Relaxed structures: R-3c GaBO3(10-14) on Pm-3m RbHgF3(100)

2 cells of GaBO3(10-14) on 3 of RbHgF3(100), with [1-210] along [010]; the film is strained by −0.9% and −4.0% in the plane and +2.4% along its normal. The learned potential PET-MAD placed the film on the substrate, for up to three pairs of terminations. DFT then relaxed up to 6 Å on each side of the interface, with the rest of the substrate held and the rest of the film rigid, and the same atoms of each slab alone.

The interface (28 B, 45 F, 28 Ga, 15 Hg, 84 O and 15 Rb atoms), relaxed in r2SCAN+rVV10:
215
Lattice="4.5295 0 0 0 13.5885 0 0 0 53.76" pbc="T T F"
F 2.248 2.269 6.767
F 2.248 6.798 6.767
F 2.248 11.328 6.767
Rb 4.517 4.524 7.19
Rb 4.517 9.053 7.19
Rb 4.517 13.583 7.19
Hg 2.257 2.265 8.986
Hg 2.257 6.794 8.986
Hg 2.257 11.324 8.986
F 2.243 -0.001 9.104
F 4.523 2.247 9.106
F 2.243 4.529 9.104
F 4.523 6.776 9.106
F 2.243 9.058 9.104
F 4.523 11.306 9.106
F 2.265 2.267 11.258
F 2.265 6.796 11.258
F 2.265 11.326 11.258
Rb 4.523 4.522 11.352
Rb 4.523 9.052 11.352
Rb 4.523 13.581 11.352
F 2.265 0 13.519
F 0 2.265 13.519
Hg 2.265 2.265 13.519
F 2.265 4.529 13.519
F 0 6.794 13.519
Hg 2.265 6.794 13.519
F 2.265 9.059 13.519
F 0 11.324 13.519
Hg 2.265 11.324 13.519
Rb 0 0 15.784
F 2.265 2.265 15.784
Rb 0 4.529 15.784
F 2.265 6.794 15.784
Rb 0 9.059 15.784
F 2.265 11.324 15.784
F 2.265 0 18.049
F 0 2.265 18.049
Hg 2.265 2.265 18.049
F 2.265 4.529 18.049
F 0 6.794 18.049
Hg 2.265 6.794 18.049
F 2.265 9.059 18.049
F 0 11.324 18.049
Hg 2.265 11.324 18.049
Rb 0 0 20.313
F 2.265 2.265 20.313
Rb 0 4.529 20.313
F 2.265 6.794 20.313
Rb 0 9.059 20.313
F 2.265 11.324 20.313
F 2.265 0 22.578
F 0 2.265 22.578
Hg 2.265 2.265 22.578
F 2.265 4.529 22.578
F 0 6.794 22.578
Hg 2.265 6.794 22.578
F 2.265 9.059 22.578
F 0 11.324 22.578
Hg 2.265 11.324 22.578
Rb 0.109 8.983 24.653
Rb 4.444 0.177 24.779
F 2.122 2.317 24.809
Rb 4.32 4.469 24.821
F 2.077 6.732 24.845
F 2.821 11.268 24.829
F 2.482 8.983 26.411
F 2.187 13.419 26.601
F 1.864 4.671 26.68
F 4.327 2.306 26.799
Hg 2.084 2.258 27.037
Hg 2.598 11.183 27.004
Hg 2.033 6.841 27.126
F 4.215 6.835 28.034
F 0.586 10.428 28.003
O 1.64 1.367 29.121
O 1.693 8.004 29.121
O 3.16 11.612 29.094
O 3.171 4.523 29.188
B 2.378 8.917 29.842
O 3.751 8.934 29.833
Ga 0.141 10.634 29.832
O 1.047 12.424 29.824
O 3.761 2.122 29.89
B 2.376 2.168 29.936
B 2.491 5.439 29.898
O 1.106 5.458 29.854
Ga 0.147 7.213 29.867
B 2.425 12.432 29.872
Ga 0.21 0.503 30.115
Ga 0.101 3.869 30.122
O 3.135 6.359 30.724
O 1.72 9.831 30.659
O 3.083 13.274 30.747
O 1.722 2.996 30.823
O 0.845 7.518 31.792
O 3.992 10.94 31.765
O 0.846 0.726 31.895
O 3.995 4.105 31.911
O 1.515 5.001 32.642
Ga 2.425 6.706 32.584
B 0.182 8.394 32.602
O 3.334 8.396 32.589
Ga 2.417 10.079 32.56
B 0.141 11.769 32.606
O 1.515 11.778 32.59
B 0.16 1.592 32.704
O 3.325 1.585 32.657
Ga 2.405 3.291 32.675
B 0.146 5.008 32.684
Ga 2.437 13.455 32.66
O 0.856 9.257 33.424
O 4.007 12.632 33.445
O 0.848 2.452 33.502
O 3.988 5.873 33.47
O 1.73 0.182 34.504
O 3.108 3.581 34.502
O 1.73 6.976 34.504
O 3.108 10.376 34.502
B 2.406 1.035 35.331
O 3.78 1.038 35.328
Ga 0.155 2.739 35.329
O 1.06 4.439 35.332
B 2.433 4.436 35.33
Ga 0.155 6.133 35.328
B 2.406 7.829 35.331
O 3.78 7.832 35.328
Ga 0.155 9.533 35.329
O 1.06 11.233 35.332
B 2.433 11.23 35.33
Ga 0.155 12.928 35.328
O 1.726 1.886 36.157
O 3.116 5.286 36.155
O 1.726 8.68 36.157
O 3.116 12.08 36.155
O 3.995 3.017 37.205
O 0.843 6.416 37.203
O 3.995 9.811 37.205
O 0.843 13.21 37.203
B 0.169 0.476 38.031
O 3.325 0.479 38.033
Ga 2.42 2.174 38.03
B 0.141 3.87 38.032
O 1.515 3.873 38.029
Ga 2.42 5.574 38.03
B 0.169 7.271 38.031
O 3.325 7.274 38.033
Ga 2.42 8.968 38.03
B 0.141 10.664 38.032
O 1.515 10.667 38.029
Ga 2.42 12.368 38.03
O 0.852 1.326 38.856
O 3.991 4.721 38.859
O 0.852 8.12 38.856
O 3.991 11.515 38.859
O 3.108 2.457 39.904
O 1.73 5.852 39.906
O 3.108 9.251 39.904
O 1.73 12.646 39.906
Ga 0.155 1.614 40.731
O 1.06 3.314 40.735
B 2.433 3.311 40.732
Ga 0.155 5.009 40.731
B 2.406 6.704 40.733
O 3.78 6.708 40.73
Ga 0.155 8.408 40.731
O 1.06 10.108 40.735
B 2.433 10.105 40.732
Ga 0.155 11.803 40.731
B 2.406 13.499 40.733
O 3.78 13.502 40.73
O 1.726 0.761 41.56
O 3.116 4.161 41.557
O 1.726 7.556 41.56
O 3.116 10.955 41.557
O 3.998 1.883 42.598
O 0.844 5.281 42.599
O 3.998 8.678 42.598
O 0.844 12.075 42.599
O 1.513 2.75 43.448
B 0.144 2.751 43.402
B 0.168 6.148 43.402
O 3.329 6.147 43.448
B 0.144 9.545 43.402
O 1.513 9.544 43.448
B 0.168 12.943 43.402
O 3.329 12.941 43.448
Ga 2.443 1.065 43.453
Ga 2.397 4.463 43.456
Ga 2.443 7.859 43.453
Ga 2.397 11.258 43.456
O 0.857 0.224 44.2
O 3.985 3.621 44.2
O 0.857 7.018 44.2
O 3.985 10.415 44.2
O 3.128 1.33 45.352
O 1.713 4.727 45.353
O 3.128 8.124 45.352
O 1.713 11.521 45.353
Ga 0.234 0.48 46.016
Ga 0.077 3.877 46.016
Ga 0.234 7.275 46.016
Ga 0.077 10.672 46.016
B 2.489 2.223 46.235
B 2.352 5.619 46.236
B 2.489 9.017 46.235
B 2.352 12.413 46.236
O 1.093 2.218 46.265
O 3.748 5.615 46.265
O 1.093 9.012 46.265
O 3.748 12.409 46.265
O 3.205 3.085 46.965
O 1.636 6.481 46.965
O 3.205 9.879 46.965
O 1.636 13.276 46.965

The strained slab of R-3c GaBO3(10-14) alone (28 B, 28 Ga and 84 O atoms), relaxed in r2SCAN+rVV10:
140
Lattice="4.5295 0 0 0 13.5885 0 0 0 32" pbc="T T F"
O 1.651 1.258 7.074
O 3.218 4.656 7.074
O 1.651 8.053 7.074
O 3.218 11.45 7.073
B 2.364 2.126 7.799
O 3.761 2.129 7.783
O 1.108 5.526 7.784
B 2.506 5.523 7.799
B 2.363 8.92 7.799
O 3.761 8.923 7.783
O 1.108 12.32 7.784
B 2.506 12.317 7.799
Ga 0.25 0.474 8.021
Ga 0.09 3.871 8.02
Ga 0.249 7.268 8.021
Ga 0.09 10.665 8.02
O 1.724 3.018 8.683
O 3.145 6.416 8.684
O 1.724 9.813 8.683
O 3.145 13.21 8.684
O 0.87 0.723 9.838
O 4 4.12 9.836
O 0.869 7.517 9.838
O 4 10.914 9.837
B 0.18 1.595 10.635
O 3.341 1.596 10.591
Ga 2.409 3.28 10.576
B 0.158 4.993 10.633
O 1.528 4.993 10.59
Ga 2.459 6.677 10.577
B 0.181 8.389 10.635
O 3.341 8.39 10.591
Ga 2.409 10.074 10.576
B 0.159 11.786 10.633
O 1.528 11.787 10.591
Ga 2.46 13.471 10.577
O 0.857 2.465 11.437
O 4.013 5.863 11.435
O 0.857 9.259 11.437
O 4.013 12.655 11.435
O 1.745 0.183 12.474
O 3.123 3.582 12.472
O 1.745 6.977 12.474
O 3.123 10.376 12.472
B 2.421 1.036 13.301
O 3.795 1.039 13.298
Ga 0.17 2.74 13.299
O 1.075 4.44 13.303
B 2.449 4.437 13.3
Ga 0.17 6.134 13.299
B 2.421 7.83 13.301
O 3.795 7.833 13.298
Ga 0.17 9.534 13.299
O 1.075 11.234 13.303
B 2.449 11.231 13.3
Ga 0.17 12.929 13.299
O 1.742 1.887 14.128
O 3.131 5.287 14.125
O 1.742 8.681 14.128
O 3.131 12.081 14.125
O 4.01 3.018 15.175
O 0.858 6.417 15.173
O 4.01 9.812 15.175
O 0.858 13.211 15.173
B 0.184 0.477 16.001
O 3.34 0.48 16.004
Ga 2.435 2.175 16
B 0.157 3.87 16.002
O 1.531 3.874 15.999
Ga 2.435 5.574 16
B 0.184 7.272 16.001
O 3.34 7.274 16.004
Ga 2.435 8.969 16
B 0.157 10.665 16.002
O 1.531 10.668 15.999
Ga 2.435 12.369 16
O 0.867 1.327 16.826
O 4.006 4.722 16.829
O 0.867 8.121 16.826
O 4.006 11.516 16.829
O 3.123 2.457 17.874
O 1.745 5.853 17.877
O 3.123 9.252 17.874
O 1.745 12.647 17.877
Ga 0.17 1.615 18.702
O 1.075 3.315 18.705
B 2.449 3.312 18.702
Ga 0.17 5.01 18.701
B 2.421 6.705 18.703
O 3.795 6.708 18.701
Ga 0.17 8.409 18.702
O 1.075 10.109 18.705
B 2.449 10.106 18.702
Ga 0.17 11.804 18.701
B 2.421 13.499 18.703
O 3.795 13.502 18.701
O 1.742 0.762 19.53
O 3.131 4.162 19.528
O 1.742 7.556 19.53
O 3.131 10.956 19.528
O 4.013 1.884 20.569
O 0.859 5.282 20.57
O 4.013 8.679 20.569
O 0.859 12.076 20.57
Ga 2.458 1.065 21.424
B 0.159 2.751 21.372
O 1.528 2.751 21.418
Ga 2.412 4.464 21.427
B 0.183 6.149 21.372
O 3.344 6.148 21.418
Ga 2.458 7.86 21.424
B 0.159 9.546 21.372
O 1.528 9.545 21.418
Ga 2.412 11.258 21.427
B 0.183 12.943 21.372
O 3.344 12.942 21.418
O 0.872 0.225 22.17
O 4 3.622 22.17
O 0.872 7.019 22.17
O 4 10.416 22.17
O 3.144 1.331 23.323
O 1.728 4.727 23.323
O 3.144 8.125 23.323
O 1.728 11.522 23.323
Ga 0.249 0.481 23.986
Ga 0.092 3.878 23.986
Ga 0.249 7.276 23.986
Ga 0.092 10.672 23.986
O 1.108 2.219 24.235
B 2.504 2.224 24.206
B 2.367 5.62 24.207
O 3.763 5.616 24.235
O 1.108 9.013 24.235
B 2.504 9.018 24.206
B 2.367 12.414 24.207
O 3.763 12.41 24.235
O 3.22 3.086 24.936
O 1.651 6.482 24.936
O 3.22 9.88 24.936
O 1.651 13.276 24.936

The interface (28 B, 45 F, 28 Ga, 15 Hg, 84 O and 15 Rb atoms), relaxed in r2SCAN+rVV10:
215
Lattice="4.5295 0 0 0 13.5885 0 0 0 53.76" pbc="T T F"
Hg 2.259 2.261 6.993
Hg 2.259 6.791 6.993
Hg 2.259 11.32 6.993
F 4.524 2.257 7.075
F 2.259 4.522 7.062
F 4.524 6.787 7.075
F 2.259 9.052 7.062
F 4.524 11.316 7.075
F 2.259 13.581 7.062
Rb 4.524 4.523 9.229
Rb 4.524 9.052 9.229
Rb 4.524 13.582 9.229
F 2.259 2.259 9.293
F 2.259 6.789 9.293
F 2.259 11.318 9.293
F 2.265 0 11.544
F 0 2.265 11.544
Hg 2.265 2.265 11.544
F 2.265 4.529 11.544
F 0 6.794 11.544
Hg 2.265 6.794 11.544
F 2.265 9.059 11.544
F 0 11.324 11.544
Hg 2.265 11.324 11.544
Rb 0 0 13.809
F 2.265 2.265 13.809
Rb 0 4.529 13.809
F 2.265 6.794 13.809
Rb 0 9.059 13.809
F 2.265 11.324 13.809
F 2.265 0 16.073
F 0 2.265 16.073
Hg 2.265 2.265 16.073
F 2.265 4.529 16.073
F 0 6.794 16.073
Hg 2.265 6.794 16.073
F 2.265 9.059 16.073
F 0 11.324 16.073
Hg 2.265 11.324 16.073
Rb 0 0 18.338
F 2.265 2.265 18.338
Rb 0 4.529 18.338
F 2.265 6.794 18.338
Rb 0 9.059 18.338
F 2.265 11.324 18.338
F 2.265 0 20.603
F 0 2.265 20.603
Hg 2.265 2.265 20.603
F 2.265 4.529 20.603
F 0 6.794 20.603
Hg 2.265 6.794 20.603
F 2.265 9.059 20.603
F 0 11.324 20.603
Hg 2.265 11.324 20.603
Rb 4.513 4.699 22.694
Rb 0 9.063 22.743
Rb 0.015 13.48 22.744
F 2.31 1.8 22.826
F 2.186 6.963 22.859
F 2.374 11.336 22.896
F 0.038 2.203 24.642
F 2.209 4.671 24.583
Hg 2.312 2.285 24.935
F 4.454 6.86 24.912
F 2.408 9.067 24.915
F 0.177 11.418 25.074
Hg 2.197 6.826 25.217
Hg 2.44 11.269 25.256
F 2.549 13.47 25.28
Rb 4.429 4.478 26.462
Rb 0.194 9.098 26.741
Rb 0.294 0.178 26.793
F 2.13 2.856 26.971
F 1.552 6.731 27.539
F 2.517 10.371 27.647
O 0.492 11.488 28.812
O 3.46 1.127 28.918
O 3.531 7.908 28.879
O 0.498 4.414 28.959
O 2.942 5.333 29.544
Ga 2.005 7.087 29.531
O 1.058 8.822 29.528
Ga 1.982 10.54 29.544
O 1.057 1.951 29.613
B 4.328 5.343 29.64
B 4.199 8.789 29.638
O 2.921 12.252 29.631
B 4.194 1.972 29.663
B 4.311 12.24 29.656
Ga 2.072 0.336 29.949
Ga 1.951 3.693 29.851
O 0.454 6.267 30.437
O 3.561 9.723 30.434
O 3.555 2.846 30.54
O 0.419 13.106 30.548
O 2.691 7.382 31.536
O 1.309 10.793 31.544
O 1.31 3.983 31.64
O 2.709 0.601 31.698
Ga 4.269 6.59 32.333
O 0.649 8.269 32.334
B 2.028 8.258 32.344
Ga 4.26 9.954 32.325
O 0.644 1.469 32.416
Ga 4.252 3.168 32.414
B 1.991 4.887 32.416
O 3.363 4.877 32.368
B 1.985 11.624 32.38
O 3.359 11.648 32.378
Ga 4.297 13.316 32.43
B 2.008 1.475 32.478
O 1.307 5.747 33.212
O 2.697 9.117 33.181
O 1.323 12.494 33.219
O 2.69 2.352 33.259
O 3.579 0.054 34.261
O 0.427 3.453 34.259
O 3.579 6.848 34.261
O 0.427 10.247 34.259
O 1.099 0.909 35.085
B 4.255 0.906 35.088
Ga 2.004 2.61 35.086
O 2.909 4.31 35.09
B 4.282 4.307 35.087
Ga 2.004 6.005 35.086
O 1.099 7.704 35.085
B 4.255 7.7 35.088
Ga 2.004 9.404 35.086
O 2.909 11.105 35.09
B 4.282 11.101 35.087
Ga 2.004 12.799 35.086
O 3.575 1.757 35.915
O 0.436 5.157 35.912
O 3.575 8.552 35.915
O 0.436 11.951 35.912
O 1.314 2.888 36.962
O 2.692 6.287 36.96
O 1.314 9.683 36.962
O 2.692 13.082 36.96
B 2.018 0.348 37.788
O 0.644 0.351 37.791
Ga 4.269 2.045 37.787
B 1.99 3.741 37.789
O 3.364 3.744 37.786
Ga 4.269 5.445 37.788
O 0.644 7.145 37.791
B 2.018 7.142 37.788
Ga 4.269 8.84 37.787
B 1.99 10.535 37.789
O 3.364 10.538 37.786
Ga 4.269 12.239 37.788
O 2.7 1.198 38.614
O 1.31 4.592 38.616
O 2.7 7.992 38.614
O 1.31 11.386 38.616
O 0.427 2.328 39.661
O 3.579 5.723 39.664
O 0.427 9.122 39.661
O 3.579 12.517 39.664
Ga 2.004 1.486 40.489
O 2.909 3.186 40.492
B 4.282 3.183 40.489
Ga 2.004 4.88 40.488
O 1.099 6.579 40.488
B 4.255 6.576 40.49
Ga 2.004 8.28 40.489
O 2.909 9.98 40.492
B 4.282 9.977 40.489
Ga 2.004 11.674 40.488
O 1.099 13.373 40.488
B 4.255 13.37 40.49
O 3.575 0.633 41.317
O 0.436 4.032 41.315
O 3.575 7.427 41.317
O 0.436 10.827 41.315
O 1.318 1.755 42.356
O 2.693 5.152 42.357
O 1.318 8.549 42.356
O 2.693 11.947 42.357
Ga 4.292 0.936 43.211
B 1.993 2.622 43.159
O 3.362 2.621 43.205
Ga 4.246 4.335 43.214
O 0.648 6.018 43.205
B 2.017 6.02 43.159
Ga 4.292 7.73 43.211
B 1.993 9.416 43.159
O 3.362 9.416 43.205
Ga 4.246 11.129 43.214
O 0.648 12.812 43.205
B 2.017 12.814 43.159
O 2.706 0.096 43.958
O 1.304 3.492 43.957
O 2.706 6.89 43.958
O 1.304 10.287 43.957
O 0.448 1.201 45.11
O 3.562 4.598 45.111
O 0.448 7.995 45.11
O 3.562 11.392 45.111
Ga 2.083 0.352 45.774
Ga 1.926 3.749 45.773
Ga 2.083 7.146 45.774
Ga 1.926 10.543 45.773
O 2.942 2.09 46.022
B 4.338 2.094 45.993
O 1.067 5.487 46.022
B 4.201 5.491 45.994
O 2.942 8.884 46.022
B 4.338 8.888 45.993
O 1.067 12.281 46.022
B 4.201 12.285 45.994
O 0.524 2.957 46.723
O 3.485 6.353 46.723
O 0.524 9.751 46.723
O 3.485 13.147 46.723
